Relaxed structures from a DFT study of the etch step (*O)SiF3 + HF(g) + HF(g) → *OH + HF(g) + SiF4(g) (HF breaking the last Si-O back bond, with a second HF as the proton's relay; once the site has reacted with 1 HF) on α-quartz SiO2(0001) with 9.7 geminal silanols per nm²

They can include metastable forms and reference structures, such as a clean host or a free molecule. Learned potentials proposed many of the starting structures, and made any amorphous part.

A slab (F5H29O82Si35), relaxed in r2SCAN+rVV10 with the first 56 atoms held:
151
Lattice="12.8783 0 0 -6.4392 11.153 0 0 0 27.5" pbc="T T F"
O 4.898 0.035 6
H 0.004 0.703 6.009
O 0.299 1.628 6
H 8.283 2.296 6.009
O 8.578 3.221 6
H 3.683 3.89 6.009
O 3.978 4.815 6
H -0.916 5.483 6.009
O -0.621 6.408 6
H 7.363 7.076 6.009
O 7.658 8.001 6
H 2.764 8.669 6.009
O 3.058 9.595 6
H -1.836 10.263 6.009
H 6.634 0.006 6.192
H 2.035 1.599 6.192
H 10.314 3.192 6.192
H 5.714 4.786 6.192
H 1.115 6.379 6.192
H -3.484 7.972 6.192
H 4.794 9.565 6.192
O 7.541 0.274 6.441
O 2.942 1.867 6.441
O -1.658 3.46 6.441
O 6.621 5.053 6.441
O 2.022 6.647 6.441
O -2.578 8.24 6.441
O 5.701 9.833 6.441
Si 4.106 0.968 7.098
Si -0.493 2.562 7.098
Si 7.786 4.155 7.098
Si 3.187 5.748 7.098
Si -1.413 7.341 7.098
Si 6.866 8.935 7.098
Si 2.267 10.528 7.098
O 9.677 0.513 7.697
O 5.077 2.107 7.697
O 0.478 3.7 7.697
O 8.757 5.293 7.697
O 4.157 6.887 7.697
O -0.442 8.48 7.697
O -5.042 10.073 7.697
O -0.869 1.538 8.291
O 7.41 3.131 8.291
O 2.81 4.724 8.291
O -1.789 6.317 8.291
O 6.49 7.911 8.291
O 1.891 9.504 8.291
O -2.709 11.097 8.291
Si 10.744 0.739 8.89
Si 6.144 2.333 8.89
Si 1.545 3.926 8.89
Si -3.054 5.519 8.89
Si 5.225 7.113 8.89
Si 0.625 8.706 8.89
Si -3.974 10.299 8.89
O 6.622 0.91 9.478
O 2.042 2.516 9.497
O 10.307 4.106 9.488
O 5.71 5.701 9.499
O 1.119 7.296 9.495
O -3.484 8.888 9.488
O 4.779 10.471 9.482
O 10.038 1.573 10.077
O 5.475 3.163 10.1
O 0.864 4.763 10.088
O 9.143 6.38 10.098
O 4.501 7.935 10.072
O -0.077 9.539 10.085
O -4.655 11.139 10.09
Si 1.736 1.478 10.697
Si 9.987 3.064 10.681
Si 5.415 4.658 10.699
Si 0.843 6.254 10.7
Si -3.742 7.877 10.721
Si 4.432 9.428 10.666
Si -0.134 11.034 10.683
O 4.842 0.127 11.319
O 0.259 1.704 11.312
O 8.523 3.311 11.305
O 3.944 4.84 11.33
O 2.959 9.668 11.277
O -0.61 6.472 11.36
O 7.729 8.201 11.45
O -1.789 3.261 11.845
O 1.97 6.461 11.841
O -2.586 8.092 11.828
O 5.52 9.611 11.838
O 7.398 0.097 11.853
O 2.828 1.682 11.878
O 6.525 4.889 11.854
Si 2.293 10.571 12.445
Si 4.135 0.975 12.498
Si -0.466 2.587 12.459
Si 7.828 4.178 12.481
Si 3.253 5.73 12.492
Si -1.315 7.37 12.501
Si 6.854 9.029 12.524
O 9.779 0.543 12.924
O 0.548 3.719 12.979
O 4.335 6.787 13.033
O 5.161 2.045 13.123
O 8.878 5.262 13.053
O -0.268 8.448 13.082
O -5.198 10.345 13.072
H -5.82 11.027 13.375
O -0.836 1.616 13.708
O 7.42 3.237 13.72
O 2.801 4.817 13.747
O 1.94 9.683 13.747
O -2.711 11.129 13.705
O -1.78 6.467 13.751
O 6.475 8.103 13.78
Si 10.745 0.769 14.213
Si 6.204 2.37 14.327
Si 1.509 4.001 14.256
Si -2.958 5.496 14.269
Si 5.276 7.156 14.305
Si 0.752 8.744 14.309
F -3.722 8.887 14.684
O -2.132 4.214 14.81
Si -3.584 10.441 14.83
O 4.969 10.6 14.82
O 2.101 2.653 14.927
O 1.517 7.455 14.914
O 6.942 1.09 14.983
O 6.085 5.93 14.978
H 10.32 3.384 15.113
H 4.546 9.767 15.096
H 6.564 0.22 15.216
H 5.697 5.074 15.247
H 1.078 6.611 15.156
H 8.952 1.513 15.313
O 9.908 1.687 15.281
H -0.307 4.758 15.284
O 0.654 4.924 15.302
H 3.385 7.776 15.312
O 4.335 7.994 15.347
F 1.582 0.007 15.425
O 5.475 3.323 15.428
H 8.175 6.334 15.424
O -0.031 9.619 15.443
H 1.525 2.103 15.464
O 9.134 6.212 15.513
H -0.736 9.169 15.934
H 4.886 2.897 16.072
F -2.639 10.564 16.138
H -2.675 7.284 16.22
F -1.897 7.737 16.537
H 4.024 0.853 16.941
F 4.136 1.736 17.237

A slab (F5H29O82Si35), relaxed in r2SCAN+rVV10 with the first 56 atoms held:
151
Lattice="12.8783 0 0 -6.4392 11.153 0 0 0 27.5" pbc="T T F"
O 4.898 0.035 6
H 0.004 0.703 6.009
O 0.299 1.628 6
H 8.283 2.296 6.009
O 8.578 3.221 6
H 3.683 3.89 6.009
O 3.978 4.815 6
H -0.916 5.483 6.009
O -0.621 6.408 6
H 7.363 7.076 6.009
O 7.658 8.001 6
H 2.764 8.669 6.009
O 3.058 9.595 6
H -1.836 10.263 6.009
H 6.634 0.006 6.192
H 2.035 1.599 6.192
H 10.314 3.192 6.192
H 5.714 4.786 6.192
H 1.115 6.379 6.192
H -3.484 7.972 6.192
H 4.794 9.565 6.192
O 7.541 0.274 6.441
O 2.942 1.867 6.441
O -1.658 3.46 6.441
O 6.621 5.053 6.441
O 2.022 6.647 6.441
O -2.578 8.24 6.441
O 5.701 9.833 6.441
Si 4.106 0.968 7.098
Si -0.493 2.562 7.098
Si 7.786 4.155 7.098
Si 3.187 5.748 7.098
Si -1.413 7.341 7.098
Si 6.866 8.935 7.098
Si 2.267 10.528 7.098
O 9.677 0.513 7.697
O 5.077 2.107 7.697
O 0.478 3.7 7.697
O 8.757 5.293 7.697
O 4.157 6.887 7.697
O -0.442 8.48 7.697
O -5.042 10.073 7.697
O -0.869 1.538 8.291
O 7.41 3.131 8.291
O 2.81 4.724 8.291
O -1.789 6.317 8.291
O 6.49 7.911 8.291
O 1.891 9.504 8.291
O -2.709 11.097 8.291
Si 10.744 0.739 8.89
Si 6.144 2.333 8.89
Si 1.545 3.926 8.89
Si -3.054 5.519 8.89
Si 5.225 7.113 8.89
Si 0.625 8.706 8.89
Si -3.974 10.299 8.89
O 6.625 0.912 9.477
O 2.056 2.53 9.524
O 10.314 4.102 9.476
O 5.688 5.693 9.489
O 1.092 7.3 9.527
O -3.484 8.886 9.478
O 4.802 10.473 9.47
O 10.028 1.564 10.072
O 5.477 3.162 10.104
O 0.849 4.77 10.083
O 9.148 6.38 10.097
O 4.491 7.932 10.065
O -0.072 9.548 10.085
O -4.641 11.144 10.092
Si 4.437 9.429 10.648
Si 1.752 1.475 10.713
Si 9.973 3.06 10.662
Si 5.418 4.658 10.7
Si 0.829 6.249 10.729
Si -3.735 7.879 10.718
Si -0.123 11.042 10.686
O 2.957 9.7 11.227
O 4.857 0.135 11.334
O 0.262 1.7 11.299
O 8.503 3.311 11.264
O 3.958 4.819 11.371
O 7.733 8.202 11.44
O -0.595 6.461 11.458
O -1.809 3.242 11.833
O 6.546 4.933 11.824
O -2.566 8.11 11.806
O 5.501 9.583 11.837
O 7.413 0.115 11.854
O 2.831 1.665 11.918
O 1.977 6.438 11.856
Si -0.48 2.582 12.429
Si 7.857 4.223 12.435
Si 2.323 10.593 12.415
Si 4.168 0.985 12.522
Si 3.255 5.715 12.517
Si 6.856 9.031 12.513
Si -1.333 7.398 12.556
O 9.821 0.552 12.904
O 0.541 3.724 12.928
O 8.954 5.282 12.953
O -5.212 10.358 13.024
O 5.198 2.074 13.114
O 4.315 6.781 13.071
O -0.292 8.493 13.136
H -5.832 10.974 13.443
O -0.805 1.641 13.715
O 7.441 3.315 13.692
O 1.999 9.673 13.7
O 3.805 0.002 13.76
O 2.778 4.802 13.78
O -1.852 6.576 13.84
O 6.48 8.1 13.769
Si 10.763 0.79 14.21
Si 1.419 4.074 14.228
Si 6.253 2.417 14.309
Si -3.016 5.534 14.286
Si 5.28 7.173 14.318
Si 0.789 8.799 14.305
F -3.644 8.852 14.577
O -2.098 4.273 14.772
O 5.009 10.632 14.818
Si -3.408 10.365 14.893
O 7.058 1.174 14.953
H 1.235 1.946 14.952
O 1.846 2.692 15.028
O 6.061 5.933 14.995
O 1.511 7.509 14.953
H 10.366 3.456 15.114
H 1.05 6.662 15.144
H 4.596 9.794 15.101
H 6.715 0.29 15.204
H -0.398 4.843 15.219
O 0.564 5.042 15.216
H 5.682 5.067 15.246
H 8.957 1.559 15.27
O 9.921 1.709 15.262
H 7.981 6.131 15.346
H 3.41 7.825 15.346
O 5.47 3.311 15.42
O 4.36 8.04 15.356
O 0.115 9.769 15.435
O 8.936 6.041 15.495
F -4.68 11.104 15.462
H -0.697 9.544 15.901
F -2.447 10.323 16.157
H 5.347 2.916 16.308
H 2.271 2.666 16.483
F 2.506 2.605 17.426
F 4.902 2.083 17.671
H 3.958 2.239 17.664

A slab (F5H29O82Si35), relaxed in r2SCAN+rVV10 with the first 56 atoms held:
151
Lattice="12.8783 0 0 -6.4392 11.153 0 0 0 27.5" pbc="T T F"
O 4.898 0.035 6
H 0.004 0.703 6.009
O 0.299 1.628 6
H 8.283 2.296 6.009
O 8.578 3.221 6
H 3.683 3.89 6.009
O 3.978 4.815 6
H -0.916 5.483 6.009
O -0.621 6.408 6
H 7.363 7.076 6.009
O 7.658 8.001 6
H 2.764 8.669 6.009
O 3.058 9.595 6
H -1.836 10.263 6.009
H 6.634 0.006 6.192
H 2.035 1.599 6.192
H 10.314 3.192 6.192
H 5.714 4.786 6.192
H 1.115 6.379 6.192
H -3.484 7.972 6.192
H 4.794 9.565 6.192
O 7.541 0.274 6.441
O 2.942 1.867 6.441
O -1.658 3.46 6.441
O 6.621 5.053 6.441
O 2.022 6.647 6.441
O -2.578 8.24 6.441
O 5.701 9.833 6.441
Si 4.106 0.968 7.098
Si -0.493 2.562 7.098
Si 7.786 4.155 7.098
Si 3.187 5.748 7.098
Si -1.413 7.341 7.098
Si 6.866 8.935 7.098
Si 2.267 10.528 7.098
O 9.677 0.513 7.697
O 5.077 2.107 7.697
O 0.478 3.7 7.697
O 8.757 5.293 7.697
O 4.157 6.887 7.697
O -0.442 8.48 7.697
O -5.042 10.073 7.697
O -0.869 1.538 8.291
O 7.41 3.131 8.291
O 2.81 4.724 8.291
O -1.789 6.317 8.291
O 6.49 7.911 8.291
O 1.891 9.504 8.291
O -2.709 11.097 8.291
Si 10.744 0.739 8.89
Si 6.144 2.333 8.89
Si 1.545 3.926 8.89
Si -3.054 5.519 8.89
Si 5.225 7.113 8.89
Si 0.625 8.706 8.89
Si -3.974 10.299 8.89
O 6.622 0.911 9.477
O 2.059 2.532 9.527
O 10.319 4.101 9.47
O 5.682 5.69 9.487
O 1.1 7.304 9.534
O -3.486 8.885 9.478
O 4.802 10.472 9.465
O 10.022 1.563 10.069
O 5.482 3.161 10.108
O 0.849 4.773 10.08
O 9.147 6.378 10.097
O 4.494 7.931 10.067
O -0.073 9.549 10.084
O -4.639 11.145 10.093
Si 4.435 9.43 10.644
Si 1.759 1.476 10.717
Si 9.968 3.06 10.653
Si 5.418 4.658 10.701
Si 0.836 6.25 10.733
Si -3.734 7.878 10.718
Si -0.121 11.041 10.689
O 8.499 3.325 11.247
O 2.957 9.7 11.223
O 4.864 0.135 11.347
O 0.267 1.702 11.303
O 3.96 4.808 11.379
O 7.735 8.201 11.442
O -0.586 6.47 11.462
O -1.821 3.235 11.83
O 6.546 4.946 11.821
O -2.561 8.11 11.801
O 5.503 9.593 11.829
O 7.42 0.116 11.851
O 2.839 1.661 11.92
O 1.982 6.422 11.866
Si -0.486 2.587 12.423
Si 7.862 4.239 12.423
Si 2.325 10.59 12.417
Si 4.164 0.969 12.539
Si 3.256 5.694 12.531
Si 6.854 9.036 12.507
Si -1.328 7.405 12.558
O 9.828 0.547 12.903
O 0.514 3.75 12.914
O 8.959 5.296 12.944
O -5.213 10.368 13.012
O 4.315 6.753 13.096
O -0.3 8.508 13.146
O 5.181 2.052 13.167
H -5.831 11.006 13.399
O -0.802 1.646 13.715
O 7.453 3.324 13.676
O 2.006 9.659 13.694
O 2.775 4.765 13.787
O -1.844 6.575 13.839
O 6.466 8.114 13.764
O -2.659 11.13 13.763
Si 10.763 0.793 14.21
Si 1.399 4.061 14.219
Si 6.292 2.409 14.308
Si -3.013 5.538 14.281
Si 5.283 7.177 14.329
Si 0.789 8.802 14.313
F -3.705 8.786 14.446
O -2.1 4.27 14.761
Si -3.464 10.283 14.834
O 5.011 10.639 14.825
O 7.13 1.156 14.884
O 1.509 7.494 14.936
H 1.092 1.977 15.01
O 1.8 2.635 14.962
O 6.088 5.96 15.018
H 10.36 3.454 15.102
H 1.039 6.66 15.146
H 4.596 9.801 15.106
H -0.414 4.826 15.211
O 0.552 5.012 15.227
H 6.771 0.332 15.272
H 8.959 1.561 15.267
O 9.924 1.717 15.258
H 5.736 5.082 15.262
H 7.987 6.135 15.35
H 3.407 7.83 15.341
O 5.587 3.341 15.444
O 4.356 8.044 15.362
O 8.943 6.039 15.493
O 0.147 9.769 15.454
F -4.714 11.015 15.457
H 2.833 2.243 15.934
H 4.924 2.924 16.018
H -0.647 9.567 15.958
F -2.512 10.143 16.102
F 3.551 1.971 16.547
H 4.771 0.777 17.32
F 5.677 0.628 17.463

A slab (F5H29O82Si35), relaxed in r2SCAN+rVV10 with the first 56 atoms held:
151
Lattice="12.8783 0 0 -6.4392 11.153 0 0 0 27.5" pbc="T T F"
O 4.898 0.035 6
H 0.004 0.703 6.009
O 0.299 1.628 6
H 8.283 2.296 6.009
O 8.578 3.221 6
H 3.683 3.89 6.009
O 3.978 4.815 6
H -0.916 5.483 6.009
O -0.621 6.408 6
H 7.363 7.076 6.009
O 7.658 8.001 6
H 2.764 8.669 6.009
O 3.058 9.595 6
H -1.836 10.263 6.009
H 6.634 0.006 6.192
H 2.035 1.599 6.192
H 10.314 3.192 6.192
H 5.714 4.786 6.192
H 1.115 6.379 6.192
H -3.484 7.972 6.192
H 4.794 9.565 6.192
O 7.541 0.274 6.441
O 2.942 1.867 6.441
O -1.658 3.46 6.441
O 6.621 5.053 6.441
O 2.022 6.647 6.441
O -2.578 8.24 6.441
O 5.701 9.833 6.441
Si 4.106 0.968 7.098
Si -0.493 2.562 7.098
Si 7.786 4.155 7.098
Si 3.187 5.748 7.098
Si -1.413 7.341 7.098
Si 6.866 8.935 7.098
Si 2.267 10.528 7.098
O 9.677 0.513 7.697
O 5.077 2.107 7.697
O 0.478 3.7 7.697
O 8.757 5.293 7.697
O 4.157 6.887 7.697
O -0.442 8.48 7.697
O -5.042 10.073 7.697
O -0.869 1.538 8.291
O 7.41 3.131 8.291
O 2.81 4.724 8.291
O -1.789 6.317 8.291
O 6.49 7.911 8.291
O 1.891 9.504 8.291
O -2.709 11.097 8.291
Si 10.744 0.739 8.89
Si 6.144 2.333 8.89
Si 1.545 3.926 8.89
Si -3.054 5.519 8.89
Si 5.225 7.113 8.89
Si 0.625 8.706 8.89
Si -3.974 10.299 8.89
O 6.618 0.911 9.483
O 2.045 2.522 9.511
O 10.294 4.105 9.498
O 5.709 5.699 9.489
O 1.086 7.29 9.503
O -3.481 8.888 9.482
O 4.8 10.472 9.467
O 10.051 1.571 10.086
O 5.475 3.166 10.099
O 0.857 4.765 10.09
O 9.146 6.382 10.095
O 4.502 7.936 10.07
O -0.069 9.539 10.087
O -4.657 11.138 10.086
Si 1.736 1.47 10.701
Si 10 3.061 10.697
Si 5.435 4.662 10.697
Si 0.825 6.253 10.715
Si -3.739 7.878 10.717
Si 4.448 9.433 10.655
Si -0.127 11.031 10.685
O 2.969 9.701 11.237
O 4.841 0.094 11.32
O 0.261 1.694 11.314
O 8.541 3.276 11.348
O 3.972 4.851 11.353
O -0.602 6.458 11.439
O 7.728 8.195 11.439
O -1.754 3.275 11.839
O 6.565 4.909 11.826
O 1.981 6.477 11.824
O -2.577 8.108 11.814
O 5.522 9.606 11.837
O 7.404 0.103 11.856
O 2.827 1.656 11.89
Si 2.316 10.584 12.423
Si 4.16 0.979 12.48
Si -0.444 2.587 12.463
Si 7.861 4.211 12.484
Si 3.275 5.778 12.478
Si -1.327 7.402 12.541
Si 6.872 9.043 12.514
O 9.797 0.555 12.92
O 5.203 2.086 13.011
O 0.621 3.678 12.983
O 8.949 5.28 12.998
O 4.342 6.856 13.003
O -5.159 10.345 13.03
O -0.27 8.499 13.081
H -5.755 10.998 13.426
O -0.825 1.643 13.724
O 1.986 9.66 13.704
O 3.825 0.051 13.773
O 7.401 3.341 13.766
O 2.822 4.9 13.763
O -1.831 6.584 13.834
O 6.496 8.13 13.786
Si 10.748 0.798 14.217
Si 6.171 2.428 14.271
Si 1.54 4.059 14.258
Si -2.991 5.552 14.306
Si 5.276 7.202 14.288
Si 0.761 8.789 14.297
O -2.08 4.289 14.795
O 4.973 10.64 14.847
O 6.931 1.174 14.949
F -3.563 8.987 14.86
O 2.249 2.786 14.995
O 6.038 5.94 14.952
O 1.491 7.508 14.966
Si -3.415 10.535 14.956
H 10.381 3.467 15.122
H 4.552 9.798 15.101
H 6.557 0.296 15.162
H -0.339 4.771 15.205
H 5.623 5.091 15.189
H 1.045 6.662 15.178
H 8.944 1.588 15.27
O 9.905 1.731 15.264
H 4.315 3.15 15.3
O 5.272 3.304 15.323
O 0.624 4.95 15.269
H 3.39 7.817 15.313
O 4.339 8.038 15.334
F 1.691 0.095 15.412
H 1.699 2.134 15.44
H 8.02 6.175 15.361
O -0.046 9.683 15.397
O 8.972 6.088 15.515
H 0.101 9.467 16.339
F -2.532 10.773 16.277
H -2.367 10.25 17.828
F 0.222 9.141 17.992
H -0.608 9.392 18.375
F -2.073 9.931 18.663

A slab (H28O82Si34), relaxed in r2SCAN+rVV10 with the first 56 atoms held:
144
Lattice="12.8783 0 0 -6.4392 11.153 0 0 0 27.5" pbc="T T F"
O 4.898 0.035 6
H 0.004 0.703 6.009
O 0.299 1.628 6
H 8.283 2.296 6.009
O 8.578 3.221 6
H 3.683 3.89 6.009
O 3.978 4.815 6
H -0.916 5.483 6.009
O -0.621 6.408 6
H 7.363 7.076 6.009
O 7.658 8.001 6
H 2.764 8.669 6.009
O 3.058 9.595 6
H -1.836 10.263 6.009
H 6.634 0.006 6.192
H 2.035 1.599 6.192
H 10.314 3.192 6.192
H 5.714 4.786 6.192
H 1.115 6.379 6.192
H -3.484 7.972 6.192
H 4.794 9.565 6.192
O 7.541 0.274 6.441
O 2.942 1.867 6.441
O -1.658 3.46 6.441
O 6.621 5.053 6.441
O 2.022 6.647 6.441
O -2.578 8.24 6.441
O 5.701 9.833 6.441
Si 4.106 0.968 7.098
Si -0.493 2.562 7.098
Si 7.786 4.155 7.098
Si 3.187 5.748 7.098
Si -1.413 7.341 7.098
Si 6.866 8.935 7.098
Si 2.267 10.528 7.098
O 9.677 0.513 7.697
O 5.077 2.107 7.697
O 0.478 3.7 7.697
O 8.757 5.293 7.697
O 4.157 6.887 7.697
O -0.442 8.48 7.697
O -5.042 10.073 7.697
O -0.869 1.538 8.291
O 7.41 3.131 8.291
O 2.81 4.724 8.291
O -1.789 6.317 8.291
O 6.49 7.911 8.291
O 1.891 9.504 8.291
O -2.709 11.097 8.291
Si 10.744 0.739 8.89
Si 6.144 2.333 8.89
Si 1.545 3.926 8.89
Si -3.054 5.519 8.89
Si 5.225 7.113 8.89
Si 0.625 8.706 8.89
Si -3.974 10.299 8.89
O 6.655 0.913 9.453
O 2.054 2.529 9.532
O 10.294 4.107 9.499
O 5.694 5.692 9.485
O 1.087 7.287 9.498
O -3.496 8.88 9.471
O 4.783 10.472 9.481
O 10.05 1.574 10.085
O 5.476 3.158 10.106
O 0.847 4.759 10.082
O 9.132 6.378 10.091
O 4.515 7.939 10.079
O -0.055 9.543 10.086
O -4.648 11.139 10.094
Si 1.76 1.471 10.724
Si 10.001 3.064 10.699
Si 5.421 4.658 10.696
Si 0.807 6.244 10.7
Si -3.758 7.875 10.706
Si 4.454 9.434 10.675
Si -0.102 11.045 10.661
O 4.862 0.135 11.252
O 0.284 1.702 11.342
O 2.985 9.679 11.297
O 8.543 3.283 11.355
O 3.96 4.847 11.362
O -0.644 6.427 11.383
O 7.72 8.199 11.447
O 7.426 0.123 11.836
O -1.749 3.278 11.836
O 6.553 4.915 11.82
O 1.945 6.459 11.829
O -2.593 8.111 11.797
O 5.546 9.629 11.842
O 2.85 1.621 11.919
Si 2.318 10.605 12.445
Si 4.17 0.887 12.505
Si -0.435 2.605 12.471
Si 7.848 4.217 12.481
Si 3.247 5.773 12.478
Si -1.334 7.388 12.486
Si 6.868 9.03 12.537
O 9.813 0.566 12.934
O 0.608 3.721 12.987
O 8.926 5.296 12.997
O 4.297 6.87 13.001
O -0.234 8.465 12.966
O 5.217 1.946 13.123
O -5.129 10.279 13.128
H -3.465 10.535 13.597
H -5.659 10.829 13.723
O -2.603 10.988 13.704
O -0.835 1.705 13.757
O 7.374 3.358 13.761
O 2.801 4.916 13.781
O -1.829 6.606 13.805
O 6.456 8.113 13.792
O 1.927 9.739 13.754
Si 10.752 0.841 14.234
Si 6.18 2.433 14.328
Si 1.497 4.109 14.28
Si -3.026 5.623 14.297
Si 5.216 7.213 14.296
Si 0.638 8.898 14.258
H -1.198 10.057 14.76
O -2.16 4.363 14.861
O 5.005 10.69 14.868
O 5.958 5.96 14.991
O 6.999 1.267 15.097
O 2.166 2.834 15.054
H 10.306 3.523 15.144
O 1.319 7.697 15.1
H 4.576 9.848 15.114
H -0.384 4.842 15.209
H 5.556 5.095 15.2
O -0.33 9.865 15.161
H 6.638 0.371 15.26
H 8.928 1.597 15.299
O 9.89 1.758 15.276
H 4.3 3.158 15.308
O 5.251 3.345 15.325
O 0.577 5.029 15.263
H 7.981 6.279 15.329
H 0.901 6.829 15.256
H 3.33 7.914 15.301
O 4.286 8.092 15.315
O 8.944 6.313 15.433
H 1.617 2.316 15.646
